Relaxed structures from a DFT study of one Ag atom on free-standing monolayer h-BN with a four-atom hole (one N and its three neighbours)

They can include metastable forms and reference structures, such as a clean host or a free molecule. Learned potentials proposed many of the starting structures, and made any amorphous part.

A slab (B33N35), relaxed in r2SCAN+rVV10:
68
Lattice="14.9964 0 0 -7.4982 12.9873 0 0 0 14" pbc="T T F"
N -6.191 10.756 6.73
N 1.276 2.236 6.83
N 6.186 10.759 6.754
B 2.527 2.878 6.943
N 2.502 4.331 6.949
N 3.745 6.494 6.947
N 6.245 6.488 6.946
B 4.997 7.21 6.931
B 7.496 7.199 6.945
N 7.495 8.631 6.908
N 4.995 8.652 6.91
N 9.995 8.652 6.917
B 6.265 9.357 6.868
B 8.726 9.357 6.862
B -5.073 11.588 6.948
N 5 0.004 7.048
B 6.249 0.726 7.048
N 3.771 2.179 7
N 6.252 2.167 7.035
B 0 2.803 7.049
B 5.012 2.895 7.001
B 7.496 2.889 7.032
N -0.002 4.299 7.021
N 5.001 4.333 6.967
N 7.496 4.329 7.003
N 9.99 4.333 7.037
B -1.251 5.036 7.039
B 1.246 5.035 6.979
B 6.248 5.05 6.972
B 8.744 5.05 7.003
B 3.751 5.051 6.952
B 11.24 5.052 7.042
N -1.25 6.486 7.008
N 1.245 6.486 6.98
N 8.747 6.488 6.968
N 11.245 6.494 7
B -2.502 7.215 6.999
B -0.003 7.212 6.994
B 2.496 7.215 6.963
B 9.994 7.21 6.96
N -2.508 8.664 6.987
N -0.003 8.658 6.997
N 2.501 8.663 6.973
B -3.764 9.389 6.958
B -1.255 9.381 7
B 1.249 9.381 6.997
B 3.758 9.388 6.957
N -3.778 10.838 6.974
N -1.26 10.825 7.015
N 1.254 10.824 7.023
N 3.771 10.837 6.999
B -0.003 11.544 7.033
B -2.516 11.551 7.016
B 2.509 11.55 7.042
B 5.067 11.585 6.999
N 7.495 -0.001 7.052
N 9.989 0.003 7.091
B 8.742 0.725 7.07
B 11.235 0.749 7.134
B 3.755 0.752 7.054
N 8.74 2.167 7.058
N 11.221 2.178 7.096
B 9.981 2.895 7.06
B 12.465 2.881 7.14
N 12.489 4.333 7.083
N -4.925 12.977 7.165
N 4.911 12.966 7.246
N -1.279 2.25 7.27

A slab (B33N35), relaxed in r2SCAN+rVV10:
68
Lattice="14.9964 0 0 -7.4982 12.9873 0 0 0 14" pbc="T T F"
N 2.581 0.003 0.003
N 5.002 0.004 0.004
N 9.989 0.004 0.004
N 12.41 0.003 0.003
B 6.25 0.726 0.004
B 8.741 0.726 0.004
B 3.761 0.76 0.003
B 11.229 0.76 0.003
N 1.291 2.236 0.002
N 3.781 2.185 0.002
N 6.254 2.167 0.003
N 8.736 2.167 0.003
N 11.209 2.185 0.003
N 13.7 2.236 0.003
B -0.003 2.79 0.002
B 2.537 2.88 0.002
B 5.018 2.899 0.002
B 7.495 2.889 0.003
B 9.973 2.899 0.003
B 12.453 2.88 0.003
N -0.003 4.293 0.002
N 2.503 4.332 0.002
N 5.002 4.335 0.002
N 7.495 4.329 0.003
N 9.988 4.335 0.003
N 12.488 4.332 0.003
B -1.251 5.032 0.003
B 1.245 5.032 0.002
B 6.248 5.049 0.002
B 8.742 5.049 0.003
B 3.752 5.052 0.002
B 11.239 5.052 0.003
N -3.751 6.494 0.003
N -1.25 6.485 0.003
N 1.244 6.485 0.002
N 3.745 6.494 0.002
N 6.243 6.485 0.002
N 8.747 6.485 0.003
B -2.501 7.216 0.004
B -0.003 7.211 0.003
B 2.496 7.216 0.002
B 4.997 7.209 0.002
B 7.495 7.19 0.003
B 9.993 7.209 0.003
N 7.496 8.618 0.003
N -2.508 8.665 0.004
N -0.003 8.658 0.003
N 2.503 8.665 0.003
N 4.997 8.651 0.002
N 9.994 8.651 0.004
B 6.271 9.348 0.003
B 8.72 9.347 0.004
B -3.767 9.39 0.004
B -1.256 9.381 0.004
B 1.25 9.381 0.003
B 3.761 9.391 0.003
N 6.206 10.749 0.003
N 8.785 10.749 0.003
N -3.784 10.841 0.005
N -1.261 10.825 0.004
N 1.256 10.825 0.004
N 3.778 10.841 0.003
B -0.003 11.543 0.004
B -5.085 11.592 0.004
B -2.519 11.552 0.004
B 2.513 11.552 0.004
B 5.08 11.593 0.003
N -0.003 12.986 0.004

A slab (B33N35), relaxed in r2SCAN+rVV10:
68
Lattice="14.9964 0 0 -7.4982 12.9873 0 0 0 14" pbc="T T F"
N 11.138 2.291 6.699
N -4.901 12.934 6.744
B 8.808 0.748 6.834
B 11.342 0.907 6.808
N 8.714 2.187 6.809
B 9.906 2.966 6.759
B 12.377 2.955 6.771
N 9.943 4.388 6.808
N 12.45 4.362 6.806
B 11.201 5.09 6.832
N 7.554 0.01 6.86
N 10.128 0.058 6.85
B 3.767 0.716 6.861
B 6.279 0.72 6.866
N 12.866 0.693 6.892
N 13.467 1.984 6.858
N 3.731 2.147 6.928
N 1.182 2.162 6.931
N 6.231 2.161 6.888
B -0.145 2.649 6.9
B 2.46 2.816 6.937
B 4.973 2.874 6.932
B 7.461 2.897 6.869
N -0.082 4.187 6.908
N 7.461 4.337 6.914
B -1.274 5.019 6.877
B 1.182 4.958 6.938
B 8.698 5.084 6.906
N 1.217 6.431 6.941
N -1.252 6.471 6.905
N 11.233 6.515 6.907
B -2.5 7.216 6.918
B -0.003 7.196 6.923
N -2.485 8.661 6.943
N 0.02 8.652 6.92
B -1.23 9.379 6.923
B 1.273 9.386 6.925
N -1.215 10.825 6.906
N 1.31 10.847 6.901
B -2.481 11.54 6.905
B 0.042 11.553 6.886
B 2.568 11.59 6.902
N -2.464 12.98 6.865
N 2.447 4.273 6.957
N 4.962 4.313 6.969
B 3.705 5.016 6.978
B 6.21 5.046 6.974
N 3.719 6.463 6.997
N 6.22 6.482 7.03
N 8.725 6.507 6.997
B 2.472 7.177 6.967
B 4.975 7.2 7.031
B 9.981 7.228 6.99
N 2.503 8.641 6.958
N 5 8.645 7.047
B -3.747 9.383 6.993
B 3.764 9.358 6.989
N -3.736 10.828 6.967
N 3.801 10.848 6.957
B 5.147 11.282 7.002
B -5.047 11.552 7.022
B 7.475 7.21 7.057
N 7.497 8.629 7.131
N -4.991 8.656 7.061
B 6.281 9.384 7.091
N 6.353 10.804 7.07
B 8.736 9.364 7.164
N -6.158 10.753 7.301

A slab (B33N35), relaxed in r2SCAN+rVV10:
68
Lattice="14.9964 0 0 -7.4982 12.9873 0 0 0 14" pbc="T T F"
N 1.273 2.25 6.725
N -4.918 12.966 6.745
N 4.92 12.977 6.826
N 5.002 0.003 6.896
N 7.496 -0.001 6.933
N 9.991 0.004 6.939
B 3.756 0.749 6.855
B 6.249 0.725 6.916
B 8.742 0.726 6.938
B 11.236 0.751 6.935
N 3.77 2.178 6.894
N 6.251 2.167 6.929
B -0.006 2.803 6.946
B 2.526 2.881 6.853
B 5.01 2.895 6.93
N 2.502 4.333 6.911
B -2.515 11.55 6.948
N 8.739 2.167 6.952
N 11.22 2.179 6.99
B 7.495 2.889 6.957
B 9.979 2.895 6.989
B 12.464 2.878 7.049
N -0.004 4.299 6.973
N 5 4.333 6.957
N 7.495 4.33 6.991
N 9.989 4.333 7.025
N 12.489 4.331 7.044
B -1.252 5.035 7.015
B 1.245 5.035 6.955
B 6.247 5.05 6.994
B 8.742 5.05 7.024
B 3.751 5.052 6.954
B 11.239 5.051 7.043
N -1.25 6.486 7.014
N 1.245 6.486 6.987
N 3.745 6.494 6.999
N 6.244 6.488 7.036
N 11.245 6.494 7.049
B -2.502 7.215 7.031
B -0.003 7.212 6.999
B 2.496 7.215 6.999
B 4.997 7.21 7.043
N -2.507 8.663 7.02
N -0.003 8.658 6.995
N 2.502 8.664 7.01
B -3.764 9.388 7.039
B -1.255 9.381 6.994
B 1.25 9.381 6.993
B 3.758 9.389 7.043
N -3.776 10.837 6.994
N -1.259 10.824 6.966
N 1.255 10.825 6.975
N 3.771 10.838 7.023
B -0.002 11.544 6.954
B -5.072 11.585 6.996
B 2.51 11.551 6.975
B 5.066 11.588 7.05
N 8.746 6.488 7.055
B 7.495 7.199 7.059
B 9.994 7.21 7.068
N 7.496 8.632 7.099
N 4.995 8.652 7.088
N 9.996 8.652 7.091
B 6.265 9.357 7.144
B 8.726 9.358 7.136
N -1.282 2.236 7.164
N -6.19 10.76 7.248
N 6.184 10.757 7.275

A slab (B33N35), relaxed in r2SCAN+rVV10:
68
Lattice="14.9964 0 0 -7.4982 12.9873 0 0 0 14" pbc="T T F"
N 4.906 12.953 6.755
B 8.731 0.716 6.948
B 11.226 0.728 6.891
N 11.235 2.155 6.95
N 2.477 12.973 6.924
N 4.964 0.028 6.987
N 2.401 0.264 6.995
B 6.233 0.732 6.979
B 3.732 0.799 6.993
N 1.433 1.941 7.003
N 3.831 2.208 6.998
N 6.278 2.172 6.984
N 8.754 2.16 6.959
N 13.749 2.151 6.969
B 0.095 2.6 6.982
B 2.562 2.827 7.004
B 12.498 2.831 6.962
B 5.054 2.914 6.998
B 7.518 2.891 6.98
B 9.998 2.884 6.967
N 0.039 4.168 6.994
N 2.51 4.279 7.011
N 5.023 4.345 7.012
N 7.515 4.335 6.997
N 10.008 4.326 6.986
N 12.511 4.288 6.98
B -1.215 4.961 6.99
B 1.251 4.969 7.007
B 3.754 5.026 7.018
B 11.261 5.036 6.988
B 6.266 5.06 7.015
B 8.761 5.054 6.997
N -1.248 6.441 6.997
N 1.234 6.437 7.011
N 3.738 6.472 7.031
N 6.251 6.495 7.037
N 8.754 6.498 7.009
N 11.247 6.489 6.998
B -2.503 7.209 6.999
B -0.012 7.179 7.003
B 2.48 7.182 7.021
B 4.989 7.198 7.05
B 7.5 7.211 7.028
B 9.996 7.228 7.008
N -0.03 8.637 7
N 2.478 8.638 7.017
N 7.487 8.646 7.046
N -2.541 8.68 7.001
N 9.972 8.685 7.016
B -3.806 9.449 7.008
B -1.283 9.381 6.996
B 1.223 9.36 7
B 3.735 9.367 7.034
B 8.704 9.402 7.035
N -1.303 10.831 6.989
N 1.225 10.808 6.983
N 3.749 10.819 7
N 8.741 10.825 7.03
N -3.865 10.931 7.005
B -0.035 11.538 6.978
B 2.485 11.532 6.966
B -2.566 11.58 6.992
B 5.047 11.568 7
B -5.196 11.763 7.016
N -0.021 12.982 6.967
N 4.979 8.64 7.075
B 6.246 9.352 7.107
N 6.176 10.753 7.245

A slab (B33N35), relaxed in r2SCAN+rVV10:
68
Lattice="14.9964 0 0 -7.4982 12.9873 0 0 0 14" pbc="T T F"
N 6.179 10.751 6.728
N -1.288 2.231 6.831
N -6.197 10.755 6.754
B 12.458 2.873 6.944
N 12.483 4.325 6.949
N 8.74 6.482 6.942
N 11.239 6.489 6.946
B 7.489 7.193 6.941
B 9.987 7.205 6.929
N 4.989 8.647 6.915
N 7.49 8.626 6.905
N 9.989 8.647 6.909
B 6.259 9.351 6.859
B 8.72 9.352 6.866
B 5.06 11.583 6.949
B 8.736 0.72 7.049
N 8.733 2.162 7.034
N 11.214 2.174 6.999
B 7.489 2.883 7.031
B 9.973 2.89 6.999
N -0.01 4.294 7.024
N 4.994 4.328 7.036
N 7.489 4.324 7
N 9.983 4.328 6.965
B -1.258 5.03 6.981
B 1.239 5.03 7.042
B 3.745 5.047 7.042
B 6.241 5.044 7
B 8.736 5.045 6.969
B 11.233 5.046 6.95
N -1.256 6.481 6.982
N 1.239 6.481 7.011
N 3.739 6.489 7
N 6.238 6.482 6.964
B -2.508 7.21 6.964
B -0.009 7.207 6.997
B 2.49 7.21 7
B 4.991 7.205 6.958
N -2.513 8.658 6.975
N -0.009 8.653 7
N 2.496 8.658 6.989
B -3.77 9.383 6.958
B -1.261 9.376 7
B 1.244 9.376 7.003
B 3.753 9.383 6.958
N -3.782 10.831 7.001
N -1.265 10.819 7.026
N 1.249 10.819 7.018
N 3.766 10.833 6.976
B -2.521 11.545 7.044
B -0.008 11.539 7.036
B 2.504 11.546 7.019
B -5.078 11.58 7.001
B 3.75 0.744 7.136
B 6.243 0.72 7.071
B 11.23 0.746 7.055
N 3.763 2.172 7.096
N 6.245 2.161 7.058
B -0.012 2.798 7.051
B 2.52 2.876 7.141
B 5.004 2.889 7.059
N 2.496 4.327 7.085
N -2.503 12.984 7.093
N -0.009 12.981 7.054
N 2.486 12.986 7.05
N -4.923 12.961 7.249
N 4.914 12.972 7.167
N 1.268 2.245 7.272

A slab (AgB33N35, net moment 1 μB), relaxed in r2SCAN+rVV10:
69
Lattice="14.9964 0 0 -7.4982 12.9873 0 0 0 14" pbc="T T F"
N 4.852 12.899 6.637
N 1.304 2.221 6.841
N -6.142 10.785 6.766
B 4.933 11.474 6.833
N 3.685 10.783 6.943
N 6.218 10.9 6.936
B 11.233 0.722 6.982
B 2.548 2.883 7.037
N 2.529 4.334 7.041
N 5.014 8.689 7.041
B 3.736 9.357 7.019
B 8.748 9.387 6.968
B 6.273 9.469 7.029
B 2.465 11.526 7.014
N 2.482 12.974 7.032
Ag 14.252 0.127 7.109
B 8.744 0.721 7.125
B 0.033 2.84 7.104
N 0.027 4.305 7.101
N 5.027 4.345 7.117
B -1.231 5.022 7.147
B 1.27 5.038 7.072
B 3.778 5.064 7.074
B 6.273 5.071 7.135
N -1.241 6.472 7.144
N 1.256 6.478 7.096
N 3.768 6.506 7.071
N 6.266 6.513 7.11
N 8.761 6.502 7.13
B 0.003 7.199 7.125
B 2.504 7.204 7.077
B 5.02 7.245 7.073
B 7.511 7.244 7.104
B 10.013 7.211 7.12
N -0.008 8.644 7.133
N 2.486 8.639 7.069
N -4.987 8.655 7.066
N 7.502 8.687 7.055
B -3.753 9.386 7.124
B 1.239 9.364 7.098
N 1.223 10.81 7.096
B -5.037 11.59 7.069
N 5.006 0.01 7.246
B 6.256 0.732 7.215
B 3.759 0.753 7.234
N 11.268 2.143 7.165
N 3.788 2.183 7.153
N 6.272 2.175 7.201
N 8.765 2.163 7.168
B 12.545 2.821 7.212
B 5.033 2.905 7.161
B 7.52 2.896 7.184
B 10.019 2.878 7.183
N -2.469 4.286 7.195
N 7.519 4.339 7.171
N 10.018 4.321 7.196
B 11.275 5.026 7.185
B 8.769 5.058 7.168
N -3.732 6.475 7.159
B -2.491 7.204 7.154
N -2.501 8.654 7.157
B -1.255 9.373 7.158
N -3.757 10.841 7.151
N -1.263 10.82 7.18
B -0.016 11.54 7.153
B -2.507 11.553 7.203
N -0.003 12.986 7.172
N -1.185 2.135 7.274
N 2.553 0.005 7.363

A slab (AgB33N35, net moment 1 μB), relaxed in r2SCAN+rVV10:
69
Lattice="14.9964 0 0 -7.4982 12.9873 0 0 0 14" pbc="T T F"
N -6.088 10.751 6.517
B -4.893 11.527 6.733
N -4.971 8.648 6.833
B 8.762 9.367 6.818
N -3.673 10.787 6.838
N -5.043 12.927 6.85
N -1.27 2.21 6.85
N 9.984 4.339 6.946
N 12.494 4.325 6.932
B 11.242 5.047 6.922
N -3.738 6.487 6.906
B -2.48 7.199 6.942
B 10.007 7.208 6.89
N -2.466 8.638 6.931
B -3.707 9.358 6.852
B 3.664 0.694 7.038
N 11.217 2.185 7.025
B 9.97 2.901 7.009
B 12.472 2.873 6.954
N 7.486 4.339 7.045
B -1.246 5.035 7.005
B 8.735 5.061 6.98
N -1.233 6.479 7.006
N 8.748 6.504 6.95
B 7.502 7.234 7.02
N 7.516 8.683 6.999
B -1.223 9.374 7.01
N -1.219 10.817 7.025
B -2.465 11.541 6.961
N -2.528 12.981 7.021
N 7.484 0.006 7.097
B 6.218 0.721 7.068
B 8.727 0.736 7.123
N 6.228 2.166 7.085
N 8.726 2.177 7.064
B 4.973 2.878 7.135
B 7.474 2.894 7.063
N -0.005 4.309 7.1
B 6.239 5.061 7.102
N 1.261 6.489 7.14
N 6.254 6.512 7.099
B 0.016 7.209 7.075
B 5.015 7.247 7.146
N 0.023 8.654 7.08
B 1.269 9.386 7.145
B 6.291 9.45 7.089
B 0.014 11.55 7.097
Ag 7.779 12.274 7.063
N 9.983 0.021 7.193
B 11.23 0.764 7.182
N 3.726 2.145 7.166
B -0.014 2.828 7.158
N 2.502 4.333 7.241
N 4.992 4.331 7.162
B 1.253 5.039 7.165
B 3.753 5.061 7.2
N 3.764 6.512 7.185
B 2.513 7.224 7.174
N 2.521 8.672 7.184
N 5.029 8.702 7.152
B 3.773 9.407 7.196
N 1.266 10.832 7.159
N 3.762 10.855 7.224
N 6.252 10.885 7.151
B 2.507 11.565 7.207
B 5.032 11.594 7.221
B 2.498 2.872 7.284
N 12.422 0.027 7.419
N 1.231 2.257 7.483

A slab (AgB33N35, net moment 1 μB), relaxed in r2SCAN+rVV10:
69
Lattice="14.9964 0 0 -7.4982 12.9873 0 0 0 14" pbc="T T F"
N -6.092 10.739 6.52
B -4.894 11.52 6.72
N -3.673 10.784 6.831
N -5.04 12.922 6.83
N 12.399 0 6.877
N -1.277 2.239 6.885
N -4.97 8.647 6.885
N -2.465 8.638 6.947
B -3.707 9.356 6.872
B 8.764 9.365 6.869
B -2.465 11.54 6.937
N 7.483 0.006 7.039
N 9.979 0.018 7.031
B 3.665 0.692 7.028
B 6.218 0.721 7.047
B 8.725 0.736 7.046
B 11.222 0.766 7.01
B 12.464 2.883 7.002
N 9.982 4.344 7.044
N 12.491 4.333 7.009
B 11.239 5.051 7.01
N -3.739 6.49 6.983
N -1.232 6.481 7.042
N 8.748 6.507 7.041
B -2.48 7.2 6.987
B 10.007 7.209 6.967
B -1.222 9.374 6.991
N -1.219 10.817 6.986
B 0.015 11.549 7.03
N -2.529 12.98 7.003
N 6.227 2.166 7.097
N 8.723 2.178 7.069
N 11.212 2.192 7.061
B 7.472 2.894 7.096
B 9.966 2.906 7.065
N -0.005 4.311 7.132
N 7.485 4.34 7.119
B -1.247 5.038 7.056
B 8.733 5.064 7.07
N 1.262 6.489 7.149
B 0.018 7.21 7.08
B 7.503 7.236 7.106
N 0.025 8.654 7.053
N 2.523 8.672 7.138
N 7.519 8.686 7.085
B 1.271 9.386 7.087
B 3.775 9.406 7.147
N 1.267 10.831 7.067
N 3.764 10.854 7.101
B 2.508 11.563 7.064
B 5.039 11.585 7.097
Ag 7.795 12.271 7.085
N 3.726 2.142 7.172
B -0.009 2.828 7.166
B 4.973 2.876 7.158
N 4.992 4.33 7.204
B 1.254 5.039 7.188
B 3.753 5.06 7.229
B 6.239 5.062 7.168
N 3.765 6.512 7.207
N 6.255 6.513 7.176
B 2.514 7.224 7.17
B 5.016 7.248 7.192
N 5.032 8.702 7.186
B 6.294 9.452 7.173
B 2.498 2.869 7.291
N 2.502 4.332 7.262
N 6.263 10.889 7.25
N 1.233 2.248 7.48

A slab (B33N35), relaxed in r2SCAN+rVV10:
68
Lattice="14.9964 0 0 -7.4982 12.9873 0 0 0 14" pbc="T T F"
N 4.933 0.026 6.998
N 7.503 0.006 6.994
N 10.072 0.026 6.992
N 2.289 0.298 7
N 12.717 0.297 6.996
B 6.228 0.723 6.998
B 8.777 0.723 6.992
B 3.683 0.778 7.003
B 11.323 0.778 6.992
N 1.401 1.836 7.003
N 13.606 1.837 6.996
N 3.788 2.189 7.009
N 6.256 2.166 7.001
N 8.749 2.166 6.992
N 11.217 2.189 6.989
B 0.005 2.412 6.999
B 2.514 2.803 7.008
B 12.492 2.803 6.992
B 5.023 2.902 7.007
B 7.503 2.887 6.997
B 9.983 2.902 6.99
N 0.005 4.074 6.999
N 2.488 4.263 7.01
N 5.002 4.338 7.01
N 7.503 4.334 6.999
N 10.003 4.338 6.99
N 12.518 4.263 6.992
B -1.211 4.934 6.996
B 1.221 4.934 7.005
B 3.738 5.035 7.011
B 11.267 5.035 6.99
B 6.25 5.057 7.005
B 8.755 5.057 6.994
N -1.236 6.437 6.996
N 1.245 6.437 7.003
N -3.746 6.498 6.991
N 3.755 6.497 7.01
N 6.249 6.497 7.005
N 8.757 6.497 6.994
B -2.496 7.219 6.993
B 0.005 7.192 6.998
B 2.505 7.219 7.006
B 5.013 7.243 7.007
B 7.503 7.198 6.999
B 9.993 7.243 6.993
N 7.503 8.623 7
N -2.543 8.701 6.994
N 0.005 8.663 6.996
N 2.552 8.701 7.002
N 5.057 8.713 7.006
N 9.949 8.713 6.994
B -1.27 9.398 6.994
B 1.279 9.398 6.997
B 6.334 9.419 7.003
B 8.672 9.42 6.997
B -3.833 9.475 6.994
B 3.842 9.474 7.002
N -1.303 10.85 6.994
N 1.312 10.85 6.994
N 6.615 10.867 7.001
N 8.39 10.867 6.999
N -3.97 10.957 6.996
N 3.979 10.957 6.997
B 0.005 11.55 6.994
B -2.617 11.58 6.996
B 2.627 11.58 6.995
B -5.41 11.788 6.998
B 5.418 11.788 6.998
